Relaxed structures from a DFT study of these cases:
- Sb in place of one Si atom in the top plane of the Si-terminated MnP-type RhSi(011) surface; axes b < a < c
- Sb in place of one Si atom 1.4 Å below the Si-terminated MnP-type RhSi(011) surface; axes b < a < c
- Sb in place of one Si atom 2.6 Å below the Si-terminated MnP-type RhSi(011) surface; axes b < a < c
- Sb in place of one Si atom 4.2 Å below the Si-terminated MnP-type RhSi(011) surface; axes b < a < c

They can include metastable forms, forms that only their symmetry keeps from distorting, and reference structures, such as a clean host or a free molecule. Many lattices were held, and may come from another functional. Learned potentials proposed many of the starting structures, and made any amorphous part.

A slab (32 Rh, 1 Sb and 31 Si atoms), relaxed in rev-vdW-DF2 with the first 20 atoms held:
64
Lattice="9.0261 0 0 -2.1576 8.7645 0 0 0 23.6" pbc="T T F"
Si 0.008 1.305 5.5
Si 6.682 4.062 5.5
Si 3.442 5.688 5.5
Si 1.09 8.444 5.5
Rh -0.078 3.615 6.226
Rh 4.418 3.594 6.226
Rh -1.174 7.976 6.226
Rh 3.356 7.998 6.226
Rh 2.271 1.739 6.491
Rh 6.801 1.761 6.491
Rh 1.209 6.143 6.491
Rh 5.705 6.121 6.491
Si 4.537 1.292 7.217
Si 2.185 4.05 7.217
Si -1.054 5.675 7.217
Si 5.619 8.432 7.217
Si 1.077 0.468 8.293
Si 7.751 3.225 8.293
Si 4.511 4.85 8.293
Si 2.159 7.607 8.293
Rh 5.501 2.734 9.054
Rh 1.016 2.771 9.054
Rh -0.088 7.111 9.064
Rh 4.456 7.151 9.057
Rh 3.342 0.878 9.272
Rh 7.896 0.925 9.277
Rh 2.306 5.307 9.278
Rh 6.784 5.258 9.288
Si 5.631 0.451 9.989
Si 3.262 3.187 9.996
Si 0.043 4.827 9.999
Si 6.699 7.577 10.005
Si -0.217 2.388 11.102
Si 5.575 4.028 11.099
Si 3.218 6.776 11.097
Si -0.017 8.407 11.101
Rh 6.539 1.926 11.809
Rh 2.049 1.955 11.816
Rh 0.953 6.301 11.814
Rh 5.483 6.342 11.821
Rh 4.396 0.069 12.001
Rh 8.941 0.102 12.021
Rh 7.838 4.443 12.018
Rh 3.344 4.483 12.009
Si 4.301 2.377 12.777
Si 1.098 3.996 12.798
Si -1.267 6.768 12.772
Si 4.51 8.408 12.781
Si 6.71 3.173 13.942
Si 1.186 7.54 13.95
Si 0.936 1.523 14.006
Si 4.319 5.847 13.951
Rh 7.66 0.999 14.539
Rh 3.258 1.067 14.501
Rh 2.046 5.368 14.515
Rh 6.671 5.504 14.513
Rh -0.126 3.577 14.742
Rh 4.48 3.604 14.758
Rh 3.404 7.941 14.815
Rh -1.083 7.988 14.784
Si -0.127 5.879 15.349
Si 5.674 7.505 15.308
Si 5.444 1.502 15.353
Sb 2.166 3.073 16.063

A slab (32 Rh, 1 Sb and 31 Si atoms), relaxed in rev-vdW-DF2 with the first 20 atoms held:
64
Lattice="9.0261 0 0 -2.1576 8.7645 0 0 0 23.6" pbc="T T F"
Si 0.008 1.305 5.5
Si 6.682 4.062 5.5
Si 3.442 5.688 5.5
Si 1.09 8.444 5.5
Rh -0.078 3.615 6.226
Rh 4.418 3.594 6.226
Rh -1.174 7.976 6.226
Rh 3.356 7.998 6.226
Rh 2.271 1.739 6.491
Rh 6.801 1.761 6.491
Rh 1.209 6.143 6.491
Rh 5.705 6.121 6.491
Si 4.537 1.292 7.217
Si 2.185 4.05 7.217
Si -1.054 5.675 7.217
Si 5.619 8.432 7.217
Si 1.077 0.468 8.293
Si 7.751 3.225 8.293
Si 4.511 4.85 8.293
Si 2.159 7.607 8.293
Rh 5.496 2.736 9.031
Rh 1.014 2.773 9.046
Rh -0.093 7.126 9.073
Rh 4.461 7.151 9.052
Rh 3.345 0.878 9.287
Rh 7.898 0.926 9.261
Rh 2.314 5.304 9.27
Rh 6.783 5.265 9.282
Si 5.635 0.44 9.982
Si 3.25 3.173 10.02
Si 0.043 4.827 9.962
Si 6.698 7.593 10.029
Si -0.155 2.348 11.126
Si 5.584 4.01 11.078
Si 3.26 6.764 11.107
Si -0.011 8.444 11.139
Rh 6.589 1.894 11.765
Rh 0.969 6.308 11.757
Rh 5.512 6.324 11.835
Rh 2.118 1.996 11.927
Rh 4.42 0.051 12.017
Rh 8.966 0.093 12.028
Rh 7.824 4.448 11.981
Rh 3.395 4.464 12.026
Si 4.41 2.313 12.749
Si 1.019 4.064 12.66
Si -1.25 6.771 12.797
Si 4.558 8.412 12.819
Si 6.812 3.033 13.924
Si 1.203 7.452 13.915
Si 4.392 5.755 13.963
Si 2.246 2.917 14.372
Rh 2.091 5.304 14.458
Rh 6.741 5.387 14.503
Rh 3.319 0.923 14.636
Rh 4.557 3.469 14.741
Rh 7.701 0.949 14.784
Rh -0.042 3.47 14.777
Rh 3.458 7.834 14.804
Rh -0.988 7.825 14.928
Si 5.732 7.386 15.278
Si 5.476 1.387 15.422
Si -0.056 5.728 15.373
Sb 0.945 1.374 16.184

A slab (32 Rh, 1 Sb and 31 Si atoms), relaxed in rev-vdW-DF2 with the first 20 atoms held:
64
Lattice="9.0261 0 0 -2.1576 8.7645 0 0 0 23.6" pbc="T T F"
Si 0.008 1.305 5.5
Si 6.682 4.062 5.5
Si 3.442 5.688 5.5
Si 1.09 8.444 5.5
Rh -0.078 3.615 6.226
Rh 4.418 3.594 6.226
Rh -1.174 7.976 6.226
Rh 3.356 7.998 6.226
Rh 2.271 1.739 6.491
Rh 6.801 1.761 6.491
Rh 1.209 6.143 6.491
Rh 5.705 6.121 6.491
Si 4.537 1.292 7.217
Si 2.185 4.05 7.217
Si -1.054 5.675 7.217
Si 5.619 8.432 7.217
Si 1.077 0.468 8.293
Si 7.751 3.225 8.293
Si 4.511 4.85 8.293
Si 2.159 7.607 8.293
Rh 1.002 2.776 9.033
Rh 4.454 7.152 9.05
Rh 5.504 2.731 9.068
Rh -0.09 7.111 9.059
Rh 3.355 0.87 9.279
Rh 7.893 0.92 9.285
Rh 2.297 5.309 9.264
Rh 6.783 5.262 9.271
Si 5.634 0.442 10.021
Si 3.262 3.191 9.966
Si 0.034 4.83 10.032
Si 6.708 7.567 10.022
Si -0.205 2.366 11.102
Si 5.652 4.002 11.091
Si 3.278 6.743 11.102
Si 0.024 8.35 11.124
Rh 2.023 1.929 11.736
Rh 6.629 1.861 11.872
Rh 0.987 6.265 11.862
Rh 5.544 6.276 11.86
Rh 3.318 4.514 11.963
Rh 8.992 0.04 12.055
Rh 7.88 4.399 12.083
Rh 2.304 8.714 12.063
Si 1.127 3.959 12.839
Si 4.591 8.314 12.845
Si -1.22 6.715 12.851
Sb 4.288 2.353 12.975
Si 1.13 1.328 14
Si 4.489 5.632 14.022
Si 6.928 3.038 14.089
Si 1.32 7.427 14.052
Rh 7.832 0.858 14.626
Rh 2.242 5.215 14.652
Rh 6.839 5.34 14.677
Rh 0.142 3.411 14.891
Rh -0.952 7.846 14.908
Rh 3.556 7.794 14.883
Rh 3.403 0.916 14.964
Rh 4.696 3.463 15.221
Si 0.033 5.737 15.39
Si 5.806 7.343 15.372
Si 2.376 2.979 15.546
Si 5.69 1.318 15.567

A slab (32 Rh, 1 Sb and 31 Si atoms), relaxed in rev-vdW-DF2 with the first 20 atoms held:
64
Lattice="9.0261 0 0 -2.1576 8.7645 0 0 0 23.6" pbc="T T F"
Si 0.008 1.305 5.5
Si 6.682 4.062 5.5
Si 3.442 5.688 5.5
Si 1.09 8.444 5.5
Rh -0.078 3.615 6.226
Rh 4.418 3.594 6.226
Rh -1.174 7.976 6.226
Rh 3.356 7.998 6.226
Rh 2.271 1.739 6.491
Rh 6.801 1.761 6.491
Rh 1.209 6.143 6.491
Rh 5.705 6.121 6.491
Si 4.537 1.292 7.217
Si 2.185 4.05 7.217
Si -1.054 5.675 7.217
Si 5.619 8.432 7.217
Si 1.077 0.468 8.293
Si 7.751 3.225 8.293
Si 4.511 4.85 8.293
Si 2.159 7.607 8.293
Rh 5.468 2.727 8.881
Rh 0.989 2.762 9.061
Rh -0.083 7.115 9.063
Rh 4.453 7.15 9.08
Rh 6.781 5.301 9.194
Rh 3.359 0.862 9.301
Rh 7.884 0.928 9.294
Rh 2.306 5.283 9.296
Si 3.216 3.159 10.042
Si 5.652 0.465 10.091
Si 0.013 4.817 10.103
Si 6.729 7.591 10.067
Sb 5.782 3.848 11.149
Si -0.062 2.257 11.176
Si 3.335 6.683 11.154
Si 0.119 8.282 11.165
Rh 2.198 1.831 11.924
Rh 1.097 6.2 11.934
Rh 5.602 6.294 11.951
Rh 6.788 1.702 12.103
Rh 3.433 4.374 12.139
Rh 2.383 8.723 12.142
Rh -2.078 8.725 12.165
Rh -0.927 4.298 12.276
Si -1.106 6.655 12.921
Si 4.407 2.217 12.986
Si 1.272 3.858 12.956
Si 4.642 8.239 12.964
Si 1.127 1.26 14.09
Si 4.551 5.648 14.093
Si 1.393 7.363 14.086
Si 6.985 2.98 14.178
Rh 2.305 5.167 14.743
Rh 6.893 5.301 14.723
Rh 7.888 0.788 14.761
Rh 3.465 0.895 14.779
Rh 0.187 3.361 14.998
Rh 4.714 3.402 14.992
Rh 3.602 7.736 15.007
Rh -0.876 7.783 14.984
Si 5.694 1.296 15.516
Si 2.442 2.91 15.511
Si 0.105 5.689 15.462
Si 5.879 7.296 15.492
